Relaxed point defects in Sc3Ni2Ga9 (Immm)

Each is one defect in a periodic cell, named by the atoms that it adds and removes. Nearby atoms may have rearranged, and its site needn't be the most stable one. Unless it was free, the lattice is the bulk crystal's, which may come from another functional.

One Sc vacancy (Ga36Ni8Sc11), relaxed in r2SCAN:
55
Lattice="-5.9831 4.7905 5.8477 -5.9831 4.7905 -5.8477 -15.9548 0 0" pbc="T T T"
Ga -19.971 3.544 -4.17
Ga -7.929 3.546 -4.183
Ga -19.992 6.035 -4.183
Ga -7.949 6.037 -4.17
Ga -11.986 3.527 -4.068
Ga -15.956 3.567 -4.062
Ga -11.965 6.014 -4.062
Ga -15.935 6.054 -4.068
Sc -17.979 4.814 -2.264
Sc -13.96 4.79 -2.253
Sc -9.942 4.767 -2.264
Sc -5.983 4.79 -2.317
Ga -11.976 2.728 -1.562
Ga -3.988 2.747 -1.582
Ga -15.968 2.763 -1.557
Ga -23.933 6.834 -1.582
Ga -11.953 6.818 -1.557
Ga -15.945 6.853 -1.562
Ga -7.959 2.758 -1.549
Ga -19.962 6.823 -1.549
Sc -11.911 0.008 0
Sc -7.977 0 0
Ni -5.971 2.908 0
Ni -9.99 2.966 0
Ni -17.978 3.08 0
Ni -13.945 3.081 0
Ga -20.029 4.779 0
Ga -15.987 4.803 0
Ga -11.934 4.778 0
Ga -7.892 4.802 0
Ni -13.976 6.5 0
Ni -9.943 6.501 0
Ni -17.931 6.615 0
Ni -21.95 6.673 0
Sc -16.01 9.573 0
Ga -7.959 2.758 1.549
Ga -19.962 6.823 1.549
Ga -11.976 2.728 1.562
Ga -3.988 2.747 1.582
Ga -15.968 2.763 1.557
Ga -23.933 6.834 1.582
Ga -11.953 6.818 1.557
Ga -15.945 6.853 1.562
Sc -17.979 4.814 2.264
Sc -13.96 4.79 2.253
Sc -9.942 4.767 2.264
Sc -5.983 4.79 2.317
Ga -11.986 3.527 4.068
Ga -15.956 3.567 4.062
Ga -11.965 6.014 4.062
Ga -15.935 6.054 4.068
Ga -19.971 3.544 4.17
Ga -7.929 3.546 4.183
Ga -19.992 6.035 4.183
Ga -7.949 6.037 4.17

One Ni vacancy (Ga36Ni7Sc12), relaxed in r2SCAN:
55
Lattice="-5.9831 4.7905 5.8477 -5.9831 4.7905 -5.8477 -15.9548 0 0" pbc="T T T"
Ga -15.95 3.438 -4.165
Ga -19.961 3.567 -4.012
Ga -11.949 3.566 -4.011
Ga -7.983 3.573 -4.024
Ga -15.963 5.947 -4.036
Ga -19.933 6.022 -4.033
Ga -11.965 6.033 -4.036
Ga -7.969 6.026 -4.044
Sc -21.938 4.819 -2.166
Sc -17.912 4.78 -2.188
Sc -13.977 4.787 -2.17
Sc -9.989 4.813 -2.177
Ga -8 2.698 -1.554
Ga -15.948 2.74 -1.52
Ga -11.941 2.725 -1.514
Ga -3.987 2.719 -1.535
Ga -23.951 6.839 -1.502
Ga -19.916 6.837 -1.512
Ga -15.952 6.85 -1.516
Ga -11.98 6.853 -1.511
Sc -15.95 0.003 0
Sc -11.993 0.002 0
Sc -7.94 0.002 0
Ni -13.932 2.819 0
Ni -9.927 2.828 0
Ni -17.979 2.886 0
Ni -6.012 2.945 0
Ga -8.05 4.735 0
Ga -19.853 4.757 0
Ga -15.947 4.796 0
Ga -12.016 4.789 0
Ni -13.968 6.748 0
Ni -9.977 6.75 0
Ni -17.95 6.756 0
Sc -15.96 9.574 0
Ga -15.948 2.74 1.52
Ga -11.941 2.725 1.514
Ga -3.987 2.719 1.535
Ga -23.951 6.839 1.502
Ga -19.916 6.837 1.512
Ga -15.952 6.85 1.516
Ga -11.98 6.853 1.511
Ga -8 2.698 1.554
Sc -21.938 4.819 2.166
Sc -17.912 4.78 2.188
Sc -13.977 4.787 2.17
Sc -9.989 4.813 2.177
Ga -19.961 3.567 4.012
Ga -11.949 3.566 4.011
Ga -7.983 3.573 4.024
Ga -15.963 5.947 4.036
Ga -19.933 6.022 4.033
Ga -11.965 6.033 4.036
Ga -7.969 6.026 4.044
Ga -15.95 3.438 4.165

One Ga vacancy (Ga35Ni8Sc12), relaxed in r2SCAN:
55
Lattice="-5.9831 4.7905 5.8477 -5.9831 4.7905 -5.8477 -15.9548 0 0" pbc="T T T"
Ga -11.853 3.543 -4.065
Ga -19.946 3.618 -4.08
Ga -8.082 3.575 -4.053
Ga -11.964 6.037 -4.08
Ga -20.056 6.112 -4.065
Ga -7.874 6.08 -4.053
Ga -15.96 3.589 -4.049
Ga -15.948 6.066 -4.049
Sc -21.93 4.814 -2.211
Sc -17.99 4.829 -2.235
Sc -13.919 4.826 -2.235
Sc -9.98 4.841 -2.211
Ga -11.957 2.741 -1.578
Ga -3.985 2.742 -1.572
Ga -7.982 2.769 -1.569
Ga -23.929 6.887 -1.569
Ga -19.952 6.914 -1.578
Ga -11.969 6.913 -1.571
Ga -15.96 3.071 -1.324
Ga -15.95 6.588 -1.328
Sc -11.976 0.075 -0.027
Sc -3.958 0.083 -0.028
Ni -18.032 2.841 -0.027
Ni -13.866 2.875 -0.028
Ni -9.963 2.943 -0.026
Ni -5.997 2.929 -0.027
Ga -19.891 4.83 -0.027
Ga -12.019 4.825 -0.026
Ga -7.978 4.828 -0.028
Ni -21.946 6.711 -0.027
Ni -9.958 6.728 -0.027
Ni -18.043 6.781 -0.029
Ni -13.878 6.816 -0.028
Ga -15.96 3.078 1.266
Ga -15.95 6.575 1.263
Ga -11.958 2.74 1.523
Ga -3.986 2.741 1.518
Ga -7.98 2.77 1.514
Ga -23.929 6.887 1.514
Ga -19.95 6.916 1.522
Ga -11.97 6.916 1.517
Sc -21.929 4.817 2.156
Sc -17.992 4.828 2.182
Sc -13.917 4.827 2.182
Sc -9.98 4.841 2.156
Ga -11.858 3.547 4.01
Ga -19.946 3.618 4.026
Ga -15.961 3.59 3.996
Ga -8.076 3.578 3.998
Ga -11.964 6.039 4.025
Ga -20.053 6.11 4.01
Ga -15.949 6.065 3.995
Ga -7.877 6.08 3.998
Sc -13.95 4.79 5.821
Sc -6.014 4.782 5.82
